Relaxed structures from a DFT study of an O vacancy holding one H in amorphous In-Si oxide (In:Si = 5:1)

They can include metastable forms and reference structures, such as a clean host or a free molecule. Learned potentials proposed many of the starting structures, and made any amorphous part.

A periodic cell (HIn50O94Si10, charge +1), relaxed in r2SCAN:
155
Lattice="12.5959 0 0 0 12.5959 0 0 0 12.5959" pbc="T T T"
In 7.595 2.903 0.032
O 1.128 6.719 0.095
O 8.143 7.373 0.072
O 2.648 9.168 0.231
In 7.965 9.589 0.21
In 9.399 0.272 0.295
O 4.536 7.046 0.541
Si 12.489 1.442 0.591
O 10.023 9.177 0.6
O 2.591 4.066 0.761
O 9.175 4.112 0.775
O 0.056 10.029 0.885
In 10.21 6.969 0.957
In 4.584 9.314 0.994
O 10.984 1.258 1.139
H 5.795 3.701 1.195
O 4.717 11.521 1.236
O 11.736 4.851 1.383
In 1.183 8.311 1.583
O 8.07 1.661 1.697
O 2.167 11.979 1.749
In 4.22 3.226 1.821
In 1.141 5.124 1.792
O 0.82 1.846 1.883
O 9.631 11.63 2.217
Si 3.697 12.361 2.186
O 6.494 6.143 2.321
O 11.798 7.747 2.266
O 7.309 9.41 2.282
In 11.032 9.912 2.378
O 3.996 1.313 2.458
In 10.226 4.146 2.647
In 4.383 6.597 2.729
O 2.225 6.681 2.72
O 9.475 6.264 2.757
O 4.445 8.702 2.922
Si 7.808 2.009 3.245
In 7.857 7.637 3.22
Si 0.446 2.329 3.376
In 7.995 11.081 3.411
O 4.451 4.604 3.523
O 1.447 9.262 3.465
O 11.986 11.412 3.548
O 11.423 2.296 3.587
O 6.28 2.359 3.653
O 1.042 3.806 3.703
In 1.402 11.286 3.669
O 3.579 11.736 3.722
In 10.567 0.294 3.768
O 8.547 3.445 3.774
O 9.74 8.837 3.829
O 6.162 11.836 3.831
In 6.68 4.66 3.983
O 8.493 0.871 4.145
In 11.051 6.935 4.094
In 4.953 10.18 4.251
O 1.154 1.174 4.353
O 10.991 4.785 4.612
In 2.145 7.79 4.701
In 5.244 0.826 4.789
O 7.527 6.436 4.88
O 0.384 6.698 5.062
O 4.053 6.933 5.058
O 9.148 11.289 5.154
O 6.506 9.382 5.313
Si 2.1 0.955 5.672
O 3.537 1.679 5.662
In 0.401 4.642 5.702
In 4.111 4.942 5.749
O 3.405 9.606 5.69
O 10.579 0.983 5.801
In 10.021 3.243 5.774
O 2.04 11.89 5.801
O 5.989 4.17 5.904
In 9.997 9.576 5.854
O 10.593 7.498 6.111
O 12.097 9.908 6.171
In 8.534 0.271 6.452
O 6.446 1.026 6.513
O 4.584 11.751 6.519
O 2.368 4.306 6.593
In 8.669 6.774 6.555
Si 3.185 10.963 6.629
O 11.873 3.226 6.843
Si 6.934 9.59 6.853
O 1.395 1.502 7.005
O 9.262 4.867 7.004
O 2.09 7.573 7.045
In 12.524 7.607 7.048
In 4.153 7.987 7.011
O 8.299 8.727 6.99
O 8.712 2.36 7.157
In 11.932 1.075 7.322
In 6.659 2.948 7.448
O 7.316 11.065 7.421
Si 11.909 10.339 7.743
O 0.114 5.659 7.802
O 4.302 6.08 7.834
O 5.791 8.936 7.856
In 2.952 2.579 7.996
O 10.317 10.139 7.996
O 2.795 10.577 8.098
O 12.374 11.818 8.202
In 5.77 12.429 8.228
O 9.253 0.063 8.463
In 2.219 5.775 8.529
O 0.101 9.13 8.491
O 4.805 3.48 8.631
Si 8.874 4.928 8.601
O 7.302 4.566 8.75
O 9.052 6.526 8.832
In 12.089 3.853 8.884
O 4.026 0.9 9.063
O 6.901 1.644 9.204
O 1.671 3.713 9.166
O 11.438 1.762 9.258
In 9.126 1.878 9.412
In 8.978 10.918 9.433
O 9.871 3.991 9.48
In 5.415 5.442 9.534
In 1.94 9.354 9.489
O 1.554 0.848 9.826
O 6.038 11.292 9.935
O 1.483 7.277 9.955
O 3.801 8.582 10.126
In 5.845 9.135 10.083
In 12.324 0.032 10.271
Si 3.025 0.738 10.399
O 8.135 9.35 10.449
In 5.398 2.497 10.458
O 3.412 5.355 10.542
O 6.34 7.035 10.518
O 11.015 8.32 10.59
In 9.034 7.456 10.651
O 12.491 4.72 10.762
O 0.733 10.569 10.753
In 12.344 6.768 10.993
O 10.481 11.666 11.021
O 3.365 2.182 11.171
In 1.908 3.745 11.32
O 3.431 12.091 11.362
O 9.227 2.02 11.515
O 6.341 4.318 11.495
In 3.025 7.179 11.576
O 10.393 6.057 11.713
In 11.469 9.946 11.736
In 5.788 11.986 11.94
O 6.075 1.464 12.099
O 12.594 2.677 12.136
In 10.838 3.941 12.062
O 5.93 9.701 12.152
O 0.353 0.14 12.349
In 1.791 11.138 12.487
O 7.837 11.644 12.473
In 6.399 6.199 12.569

A periodic cell (HIn50O94Si10, charge +1), relaxed in HSE06:
155
Lattice="12.5959 0 0 0 12.5959 0 0 0 12.5959" pbc="T T T"
In 7.614 2.895 0.012
O 8.144 7.368 0.028
O 1.149 6.736 0.09
In 7.958 9.579 0.216
In 9.374 0.291 0.319
O 2.629 9.184 0.257
O 4.533 7.043 0.537
Si 12.503 1.459 0.565
O 10.02 9.197 0.606
O 9.254 4.045 0.752
O 2.612 4.069 0.763
O 0.047 10.033 0.893
In 10.205 7.039 0.983
In 4.56 9.32 0.969
O 10.986 1.297 1.052
H 5.813 3.718 1.216
O 4.716 11.516 1.222
O 11.786 4.835 1.451
In 1.178 8.313 1.586
O 8.043 1.664 1.695
In 4.243 3.222 1.808
In 1.183 5.107 1.815
O 2.171 11.953 1.752
O 0.813 1.836 1.877
O 9.659 11.655 2.242
Si 3.699 12.361 2.169
O 6.5 6.156 2.335
O 11.8 7.769 2.282
O 7.381 9.403 2.304
O 3.977 1.315 2.385
In 11.036 9.927 2.392
In 10.221 4.142 2.658
O 9.487 6.271 2.746
In 4.396 6.605 2.716
O 2.235 6.679 2.715
O 4.504 8.7 2.89
Si 7.795 2.01 3.244
In 7.857 7.628 3.241
Si 0.436 2.312 3.367
In 8.013 11.103 3.397
O 4.46 4.613 3.509
O 1.486 9.252 3.464
O 11.417 2.261 3.573
O 12.004 11.41 3.557
O 6.267 2.322 3.673
O 8.505 3.465 3.733
O 1.024 3.787 3.713
In 1.419 11.271 3.662
O 3.602 11.746 3.707
In 10.578 0.276 3.83
O 9.767 8.83 3.845
O 6.182 11.809 3.856
In 6.673 4.666 3.987
O 8.511 0.893 4.146
In 11.042 6.931 4.098
In 4.958 10.168 4.232
O 1.154 1.167 4.345
O 10.959 4.76 4.624
In 2.124 7.761 4.694
In 5.265 0.792 4.818
O 7.561 6.421 4.887
O 0.362 6.668 5.046
O 4.037 6.916 5.04
O 9.143 11.296 5.159
O 6.441 9.33 5.348
Si 2.119 0.951 5.647
O 3.55 1.67 5.62
In 0.396 4.629 5.703
In 4.09 4.924 5.716
O 3.429 9.617 5.678
O 10.58 0.992 5.837
In 10.019 3.253 5.819
O 2.052 11.888 5.782
O 5.966 4.173 5.902
In 9.98 9.573 5.858
O 10.591 7.494 6.117
O 12.07 9.906 6.159
In 8.526 0.272 6.462
O 6.457 1.018 6.528
O 4.574 11.773 6.544
O 2.365 4.297 6.579
In 8.677 6.774 6.57
Si 3.192 10.963 6.62
O 11.876 3.235 6.859
Si 6.903 9.568 6.87
O 1.416 1.502 6.98
O 9.25 4.881 7.037
O 2.079 7.573 6.975
In 12.524 7.601 7.035
In 4.152 7.98 6.96
O 8.282 8.719 6.981
O 8.695 2.368 7.155
In 11.963 1.086 7.323
In 6.641 2.95 7.444
O 7.276 11.045 7.415
Si 11.907 10.334 7.727
O 0.115 5.66 7.793
O 4.256 6.096 7.832
O 5.772 8.9 7.877
In 2.934 2.579 8.017
O 10.32 10.128 7.993
O 2.778 10.551 8.072
O 12.357 11.815 8.187
In 5.775 12.426 8.247
O 9.186 0.05 8.472
In 2.2 5.775 8.508
O 0.113 9.13 8.462
O 4.785 3.485 8.64
Si 8.847 4.923 8.628
O 7.271 4.572 8.745
In 12.072 3.855 8.898
O 9.027 6.515 8.884
O 4.016 0.901 9.053
O 6.871 1.655 9.187
O 11.434 1.754 9.244
O 1.657 3.726 9.164
In 9.103 1.864 9.412
In 9.026 10.903 9.448
O 9.842 3.971 9.485
In 5.377 5.445 9.508
In 1.934 9.371 9.491
O 1.552 0.849 9.801
O 1.498 7.281 9.926
O 6.003 11.288 9.956
In 5.819 9.14 10.096
O 3.769 8.645 10.2
In 12.332 0.026 10.255
Si 3.019 0.743 10.388
In 5.4 2.501 10.458
O 3.394 5.356 10.549
O 6.228 7.034 10.521
O 8.152 9.35 10.451
O 11.062 8.339 10.6
O 12.487 4.748 10.749
In 9.108 7.49 10.663
O 0.736 10.569 10.758
In 12.387 6.794 11.002
O 10.505 11.643 10.988
O 3.362 2.194 11.139
In 1.94 3.764 11.314
O 3.407 12.109 11.363
O 9.113 1.905 11.486
O 6.363 4.313 11.523
In 3.034 7.184 11.569
O 10.46 6.114 11.779
In 11.48 9.963 11.752
In 5.811 11.994 11.95
O 6.058 1.466 12.091
O 0.061 2.715 12.138
In 10.958 4.029 12.148
O 5.941 9.688 12.165
O 0.368 0.161 12.322
In 6.386 6.215 12.535
In 1.791 11.15 12.482
O 7.838 11.627 12.524

A periodic cell (HIn50O94Si10, net moment 1 μB), relaxed in r2SCAN:
155
Lattice="12.5959 0 0 0 12.5959 0 0 0 12.5959" pbc="T T T"
O 1.032 6.829 0.05
In 7.537 3.011 0.159
O 8.258 7.413 0.206
O 2.705 9.195 0.236
In 7.986 9.622 0.239
In 9.28 0.267 0.277
O 2.178 3.89 0.491
O 4.386 6.506 0.468
Si 12.311 1.374 0.631
O 10.062 9.241 0.581
O 9.187 4.111 0.776
O 0.109 10.028 0.848
In 10.276 6.939 0.923
In 4.599 9.477 1.032
O 4.786 11.586 1.169
O 10.856 1.139 1.294
O 11.677 4.938 1.304
In 1.191 8.317 1.584
O 7.993 1.598 1.711
H 6.451 3.748 1.679
In 1.086 5.15 1.692
O 2.206 12.019 1.721
O 0.714 1.824 1.839
O 9.587 11.586 2.194
Si 3.738 12.279 2.223
In 4.789 3.031 2.296
O 11.799 7.765 2.259
O 7.3 9.487 2.316
O 6.5 6.318 2.437
In 11.043 9.912 2.352
In 10.24 4.181 2.625
O 4.049 1.176 2.698
O 9.496 6.272 2.741
O 2.24 6.631 2.661
In 4.396 6.534 2.764
O 4.423 8.645 2.855
In 7.947 7.723 3.186
Si 7.79 1.98 3.264
Si 0.434 2.361 3.333
In 7.988 11.134 3.444
O 1.428 9.205 3.479
O 11.999 11.445 3.456
In 10.595 0.36 3.597
O 11.41 2.375 3.573
O 1.032 3.839 3.599
In 1.4 11.226 3.634
O 3.571 11.455 3.637
O 6.259 2.22 3.748
O 8.522 3.429 3.75
O 4.623 4.613 3.688
O 9.806 8.851 3.845
O 6.101 11.755 3.808
In 6.866 4.896 4.027
O 8.52 0.835 4.118
In 11.039 6.95 4.105
O 1.123 1.205 4.317
In 5.022 10.012 4.264
O 10.969 4.808 4.601
In 2.171 7.75 4.717
In 5.209 0.662 4.88
O 7.751 6.591 4.921
O 0.377 6.686 5.021
O 4.101 6.942 5.051
O 9.042 11.215 5.227
O 6.594 9.418 5.401
Si 2.044 0.922 5.637
O 3.496 1.611 5.634
In 0.47 4.641 5.635
O 10.605 0.921 5.694
In 10.035 3.239 5.719
O 3.48 9.591 5.703
O 2.05 11.854 5.712
O 6.234 4.356 5.916
In 4.261 4.972 5.937
In 10.006 9.564 5.883
O 12.106 10.014 6.139
O 10.626 7.512 6.166
O 2.405 4.209 6.417
In 8.568 0.235 6.451
O 6.498 0.947 6.492
O 4.577 11.773 6.541
Si 3.19 10.951 6.593
O 11.891 3.204 6.735
In 8.723 6.771 6.705
O 2.059 7.691 6.948
O 1.349 1.403 6.997
O 9.169 4.776 7.046
In 12.565 7.596 7.047
Si 6.961 9.596 6.96
O 8.773 2.293 7.094
In 4.144 7.945 7.073
O 8.321 8.732 7.146
In 11.862 1.036 7.28
In 6.74 2.909 7.291
O 7.319 11.061 7.603
Si 11.953 10.385 7.721
In 2.978 2.547 7.821
O 0.188 5.648 7.755
O 4.169 6.043 7.817
O 5.751 8.975 7.892
O 10.362 10.185 7.977
O 2.745 10.614 8.057
O 4.855 3.294 8.208
O 12.437 11.843 8.25
In 5.706 12.428 8.306
O 9.398 0.098 8.43
O 0.099 9.153 8.467
In 2.287 5.693 8.631
In 12.075 3.867 8.737
Si 8.871 4.792 8.673
O 9.045 6.396 8.862
O 3.817 0.81 8.988
O 1.645 3.656 9.008
O 7.472 4.083 9.033
O 6.888 1.469 9.156
O 11.501 1.767 9.214
In 9.072 1.874 9.406
In 1.942 9.365 9.437
In 9.051 10.958 9.4
O 9.998 3.938 9.5
O 1.44 7.293 9.879
In 5.712 2.962 10.132
O 3.789 8.595 10.144
In 5.883 9.097 10.107
O 5.819 11.246 10.066
In 12.345 0.111 10.29
O 1.545 1.251 10.337
O 6.776 7.187 10.396
Si 3.139 0.995 10.468
O 8.206 9.524 10.546
In 8.936 7.511 10.613
O 10.991 8.348 10.565
O 12.406 4.673 10.675
O 0.789 10.652 10.717
O 3.074 5.273 10.761
In 12.294 6.749 10.919
O 3.649 2.507 10.972
O 10.47 11.721 11.041
In 1.499 3.414 11.131
O 9.137 2.04 11.518
In 2.917 7.24 11.543
O 3.472 12.388 11.51
O 10.342 6.073 11.627
O 6.136 4.454 11.747
In 11.48 9.976 11.711
O 6.079 1.746 11.92
In 10.672 3.954 11.895
In 5.738 12.31 11.869
O 12.242 2.545 12.105
O 5.99 9.012 12.288
O 0.203 0.069 12.418
In 4.088 4.372 12.38
In 6.398 6.602 12.351
In 1.788 11.2 12.475
O 7.643 11.673 12.538

A periodic cell (HIn50O94Si10, net moment 1 μB), relaxed in HSE06:
155
Lattice="12.5959 0 0 0 12.5959 0 0 0 12.5959" pbc="T T T"
O 1.03 6.837 0.05
O 8.226 7.391 0.135
In 7.531 3.004 0.153
O 2.675 9.182 0.233
In 7.964 9.606 0.246
In 9.239 0.282 0.317
O 2.155 3.924 0.464
O 4.421 6.531 0.456
Si 12.296 1.355 0.625
O 10.039 9.23 0.597
O 9.193 4.077 0.774
O 0.078 10.014 0.834
In 10.237 6.986 0.935
In 4.568 9.458 0.988
O 4.783 11.549 1.159
O 10.85 1.106 1.281
O 11.677 4.908 1.336
In 1.163 8.318 1.576
O 7.976 1.594 1.713
H 6.449 3.744 1.668
In 1.077 5.143 1.701
O 2.207 11.928 1.718
O 0.704 1.806 1.827
O 9.593 11.586 2.233
Si 3.731 12.294 2.178
In 4.812 3.048 2.311
O 11.787 7.771 2.275
O 7.358 9.469 2.337
In 11.034 9.915 2.361
O 3.99 1.227 2.463
In 10.204 4.193 2.636
O 6.503 6.337 2.563
O 2.243 6.627 2.636
O 9.49 6.296 2.738
In 4.41 6.542 2.763
O 4.447 8.657 2.82
Si 7.772 1.976 3.265
Si 0.424 2.345 3.318
In 7.943 7.732 3.274
O 12.019 11.444 3.44
O 1.467 9.21 3.452
In 8.003 11.122 3.465
In 10.605 0.344 3.636
O 11.406 2.346 3.564
O 1.012 3.823 3.59
In 1.418 11.222 3.636
O 3.604 11.561 3.647
O 6.229 2.154 3.737
O 8.462 3.444 3.726
O 4.615 4.616 3.685
O 6.126 11.752 3.812
O 9.824 8.85 3.879
O 8.54 0.864 4.126
In 6.87 4.918 4.088
In 11.028 6.938 4.117
In 5.025 10.029 4.214
O 1.13 1.202 4.305
O 10.927 4.784 4.596
In 2.136 7.721 4.67
In 5.245 0.622 4.926
O 0.362 6.627 5.003
O 7.825 6.568 4.983
O 4.07 6.934 5.024
O 9.042 11.234 5.248
O 6.582 9.414 5.378
Si 2.078 0.922 5.603
O 3.525 1.599 5.567
In 0.498 4.61 5.632
O 10.62 0.933 5.727
O 3.537 9.635 5.673
O 2.065 11.855 5.703
In 10.05 3.242 5.754
O 6.185 4.335 5.929
In 4.224 4.97 5.91
In 10.009 9.581 5.896
O 12.072 10.09 6.123
O 10.664 7.528 6.185
O 2.415 4.136 6.381
In 8.58 0.255 6.468
O 6.521 0.955 6.519
Si 3.21 10.96 6.587
O 4.571 11.818 6.585
O 11.913 3.22 6.744
In 8.781 6.783 6.759
O 2.032 7.789 6.825
Si 6.943 9.586 6.941
O 1.392 1.401 6.969
In 4.11 7.957 7.01
O 8.765 2.314 7.094
O 9.219 4.789 7.08
In 12.59 7.56 7.057
O 8.316 8.738 7.124
In 11.918 1.043 7.269
In 6.732 2.92 7.317
O 7.283 11.042 7.597
Si 11.951 10.394 7.709
In 2.986 2.541 7.829
O 0.254 5.633 7.774
O 4.08 6.066 7.769
O 5.73 8.945 7.857
O 10.367 10.185 7.994
O 2.755 10.58 8.033
O 4.849 3.298 8.24
O 12.435 11.846 8.252
In 5.726 12.433 8.329
O 0.11 9.152 8.424
O 9.332 0.105 8.459
Si 8.9 4.78 8.696
In 2.306 5.663 8.724
In 12.09 3.859 8.752
O 9.078 6.381 8.902
O 3.822 0.821 9.01
O 1.663 3.638 9.036
O 7.497 4.081 9.039
O 6.87 1.49 9.162
O 11.527 1.757 9.189
In 9.048 1.879 9.429
In 1.931 9.379 9.432
In 9.08 10.957 9.418
O 10.017 3.918 9.523
O 1.438 7.302 9.876
In 5.856 9.125 10.078
O 5.817 11.257 10.083
In 5.685 2.944 10.152
O 3.767 8.631 10.177
In 12.338 0.101 10.281
O 1.542 1.235 10.349
O 6.774 7.241 10.315
Si 3.137 0.992 10.485
In 8.948 7.538 10.609
O 11.008 8.339 10.578
O 8.233 9.54 10.562
O 12.425 4.674 10.681
O 0.785 10.639 10.714
O 3.112 5.317 10.771
In 12.307 6.749 10.938
O 3.631 2.504 10.997
O 10.495 11.698 11.016
In 1.482 3.365 11.151
O 9.091 1.994 11.526
O 3.466 12.383 11.519
In 2.907 7.264 11.553
O 6.123 4.451 11.731
O 10.377 6.093 11.673
In 11.461 9.97 11.714
O 6.075 1.738 11.918
In 5.74 12.308 11.891
In 10.717 3.997 11.957
O 12.225 2.533 12.105
In 6.372 6.612 12.221
O 5.981 9.021 12.266
O 0.202 0.066 12.402
In 4.076 4.394 12.396
In 1.766 11.19 12.461
O 7.641 11.658 12.561

A periodic cell (HIn50O94Si10, charge -1), relaxed in r2SCAN:
155
Lattice="12.5959 0 0 0 12.5959 0 0 0 12.5959" pbc="T T T"
O 2.358 4.706 0.036
O 0.841 6.96 0.011
In 7.516 2.923 0.189
O 8.036 7.338 0.18
In 9.357 0.28 0.304
O 2.492 9.333 0.289
In 7.919 9.553 0.33
O 4.427 7.119 0.482
O 9.973 9.106 0.639
Si 12.399 1.468 0.656
O 9.207 4.043 0.799
H 5.573 4.844 0.855
In 4.414 9.268 0.92
O 12.53 10.133 0.914
In 10.166 6.882 0.994
O 10.942 1.233 1.303
O 4.741 11.509 1.305
O 11.653 4.934 1.353
In 1.059 5.225 1.522
In 1.077 8.4 1.534
O 8.07 1.436 1.668
O 2.178 11.99 1.835
O 0.823 1.937 1.852
O 3.932 1.433 2.026
O 9.673 11.593 2.16
Si 3.724 12.468 2.162
O 6.877 3.482 2.314
O 11.743 7.747 2.293
O 7.283 9.523 2.434
In 11.007 9.913 2.417
O 2.189 6.674 2.543
In 10.262 4.089 2.648
In 4.345 6.429 2.573
In 4.682 3.211 2.759
O 9.388 6.222 2.812
O 6.417 6.457 2.761
O 4.203 8.643 2.879
Si 7.619 2.05 3.139
Si 0.525 2.402 3.373
In 7.918 7.8 3.401
O 1.335 9.295 3.447
In 8.016 11.318 3.353
In 10.566 0.412 3.632
O 11.506 2.371 3.617
O 11.957 11.469 3.591
O 1.12 3.871 3.672
In 1.383 11.313 3.678
O 3.74 11.916 3.741
O 6.105 1.798 3.787
In 7.2 4.897 3.943
O 9.805 8.828 3.896
O 8.446 0.84 4.031
O 8.694 3.29 3.956
In 11.063 6.925 4.12
In 4.97 10.008 4.133
O 1.215 1.226 4.342
O 6.3 11.482 4.354
In 2.232 7.775 4.474
O 11.058 4.83 4.595
O 4.011 6.731 4.843
O 0.489 6.755 5.018
In 5.182 0.469 5.061
O 7.868 6.52 5.072
O 9.141 11.272 5.165
O 6.125 4.052 5.586
In 0.478 4.681 5.641
O 3.331 9.592 5.601
Si 2.085 0.938 5.7
O 10.57 0.971 5.744
O 3.53 1.643 5.75
In 10.059 3.219 5.738
O 6.041 8.996 5.66
In 4.293 4.896 5.823
O 2.024 11.865 5.756
In 10.08 9.639 5.879
O 10.758 7.588 6.161
O 12.204 9.952 6.23
In 8.531 0.254 6.405
O 6.465 0.922 6.635
O 2.47 4.303 6.563
Si 3.096 10.873 6.64
O 11.948 3.178 6.741
O 4.484 11.687 6.677
In 8.932 6.826 6.762
In 4.355 7.966 6.769
O 8.306 8.769 6.933
O 1.371 1.421 7.049
In 0.148 7.657 6.989
Si 6.853 9.481 7.011
O 8.731 2.353 7.147
O 9.588 4.86 7.103
O 2.297 7.506 7.107
In 11.89 1.029 7.294
In 6.677 2.904 7.33
O 7.208 10.99 7.473
O 4.641 6.08 7.568
O 0.188 5.655 7.669
Si 11.987 10.313 7.811
In 2.985 2.564 7.945
O 10.383 10.114 8.022
O 5.817 8.815 8.112
O 2.622 10.444 8.068
O 12.4 11.815 8.26
O 9.214 0.008 8.438
O 4.866 3.418 8.427
In 2.343 5.768 8.444
In 5.759 12.405 8.352
O 7.341 4.621 8.455
O 0.15 9.078 8.549
Si 8.931 4.875 8.602
In 12.076 3.875 8.724
O 9.1 6.472 8.912
O 3.899 0.834 9.031
O 1.652 3.713 9.083
O 6.889 1.629 9.204
O 11.403 1.757 9.206
In 9.067 1.807 9.434
In 5.599 5.486 9.366
In 9.01 10.858 9.437
O 9.768 3.911 9.587
In 1.97 9.26 9.636
O 1.444 7.13 9.942
O 1.471 1.054 10.076
O 3.66 5.45 10.141
O 5.892 11.287 10.058
In 5.766 9.118 10.219
In 12.281 0.034 10.291
Si 3.016 0.802 10.441
In 5.446 2.575 10.446
O 3.739 8.528 10.422
O 6.497 7.015 10.52
O 8.082 9.375 10.481
O 12.294 4.669 10.627
O 10.881 8.339 10.56
In 8.863 7.442 10.726
O 0.682 10.589 10.776
In 12.2 6.754 10.871
O 10.451 11.657 11.021
O 3.428 2.272 11.092
In 1.626 3.46 11.175
O 6.57 4.206 11.201
O 3.357 12.166 11.432
O 9.243 1.991 11.537
In 2.893 6.776 11.6
O 10.271 6.059 11.692
In 11.405 9.908 11.756
In 10.631 3.904 11.872
In 5.785 12.017 12.045
O 6.092 1.482 12.09
O 12.408 2.671 12.162
O 5.921 9.68 12.256
O 0.247 0.171 12.41
In 6.322 6.11 12.496
In 1.708 11.235 12.53
O 7.822 11.595 12.518

A periodic cell (HIn50O94Si10, charge -1), relaxed in HSE06:
155
Lattice="12.5959 0 0 0 12.5959 0 0 0 12.5959" pbc="T T T"
O 0.849 6.986 0.009
O 8.057 7.363 0.134
In 7.5 2.941 0.205
In 9.325 0.301 0.341
O 2.489 9.366 0.313
In 7.929 9.552 0.347
O 4.419 7.097 0.462
O 9.99 9.12 0.634
Si 12.39 1.469 0.654
O 9.228 4.004 0.805
H 5.815 4.936 0.944
In 4.41 9.261 0.89
O 12.526 10.145 0.913
In 10.199 6.92 0.993
O 10.945 1.198 1.298
O 4.731 11.509 1.27
O 11.668 4.957 1.387
In 1.061 5.261 1.471
In 1.077 8.425 1.528
O 8.052 1.446 1.673
O 2.18 12.003 1.828
O 0.807 1.95 1.85
O 3.955 1.419 2.04
O 9.661 11.596 2.19
Si 3.73 12.457 2.154
O 6.878 3.476 2.342
O 11.756 7.777 2.311
O 7.361 9.496 2.447
In 11 9.926 2.415
O 2.197 6.672 2.52
In 4.361 6.438 2.559
In 10.259 4.117 2.655
In 4.691 3.19 2.778
O 9.417 6.251 2.782
O 4.258 8.639 2.844
O 6.399 6.46 2.894
Si 7.623 2.051 3.152
Si 0.514 2.398 3.377
In 7.943 7.773 3.425
O 1.387 9.306 3.432
In 8.03 11.29 3.397
In 10.569 0.414 3.643
O 11.497 2.366 3.609
O 11.958 11.472 3.581
O 1.116 3.847 3.717
In 1.38 11.32 3.656
O 3.741 11.892 3.724
O 6.116 1.798 3.813
O 9.825 8.831 3.917
O 8.457 0.838 4.029
O 8.698 3.294 3.964
In 7.181 4.875 3.993
In 11.061 6.933 4.126
In 4.949 9.988 4.146
O 1.206 1.206 4.329
O 6.276 11.466 4.306
In 2.213 7.751 4.441
O 11.046 4.839 4.601
O 3.973 6.733 4.839
O 0.487 6.756 5.026
In 5.191 0.447 5.059
O 7.979 6.471 5.075
O 9.119 11.269 5.21
O 6.089 4.044 5.601
In 0.473 4.677 5.639
O 3.328 9.583 5.604
Si 2.092 0.93 5.677
O 3.534 1.627 5.715
In 10.049 3.229 5.75
O 6.027 8.986 5.671
O 2.026 11.86 5.741
O 10.569 0.978 5.755
In 4.278 4.917 5.828
In 10.069 9.632 5.894
O 10.769 7.589 6.176
O 12.182 9.963 6.219
In 8.534 0.269 6.421
O 6.462 0.904 6.639
O 2.473 4.307 6.572
Si 3.092 10.871 6.631
O 11.942 3.185 6.736
O 4.476 11.685 6.673
In 8.963 6.819 6.794
In 4.336 7.969 6.769
O 8.29 8.748 6.936
O 1.379 1.426 7.021
In 0.155 7.651 6.993
Si 6.837 9.465 7.025
O 8.711 2.36 7.136
O 9.604 4.852 7.148
O 2.296 7.495 7.139
In 11.905 1.039 7.281
In 6.657 2.887 7.333
O 4.675 6.092 7.535
O 7.18 10.97 7.483
O 0.189 5.649 7.66
Si 11.985 10.318 7.796
In 2.978 2.569 7.937
O 10.386 10.113 8.024
O 5.792 8.808 8.118
O 2.615 10.437 8.053
O 12.388 11.822 8.246
O 4.854 3.408 8.424
In 2.319 5.765 8.444
In 5.751 12.389 8.354
O 9.164 0.008 8.456
O 7.326 4.607 8.451
O 0.156 9.087 8.526
Si 8.91 4.859 8.626
In 12.077 3.869 8.71
O 9.071 6.454 8.942
O 3.873 0.831 9.009
O 1.642 3.71 9.081
O 6.868 1.625 9.2
O 11.397 1.756 9.184
In 5.589 5.489 9.333
In 9.042 1.798 9.45
In 9.044 10.855 9.448
O 9.718 3.89 9.623
In 1.965 9.266 9.628
O 1.433 7.135 9.944
O 1.457 1.081 10.077
O 3.657 5.484 10.094
O 5.851 11.289 10.072
In 5.757 9.125 10.22
In 12.284 0.032 10.276
Si 3.004 0.809 10.423
In 5.444 2.57 10.446
O 3.72 8.556 10.447
O 6.464 7.019 10.49
O 8.092 9.377 10.456
O 12.26 4.659 10.603
O 10.915 8.33 10.581
In 8.907 7.473 10.726
O 0.692 10.591 10.775
In 12.213 6.737 10.885
O 10.481 11.635 10.985
O 3.427 2.274 11.069
In 1.6 3.423 11.16
O 6.531 4.196 11.209
O 3.327 12.178 11.413
O 9.22 1.97 11.543
In 2.898 6.774 11.571
O 10.292 6.066 11.718
In 11.425 9.916 11.754
In 10.612 3.904 11.863
In 5.81 12.021 12.047
O 6.103 1.481 12.083
O 12.385 2.684 12.171
O 5.939 9.661 12.261
O 0.256 0.192 12.391
In 6.336 6.146 12.426
In 1.711 11.255 12.522
O 7.841 11.583 12.507
O 2.319 4.714 12.57
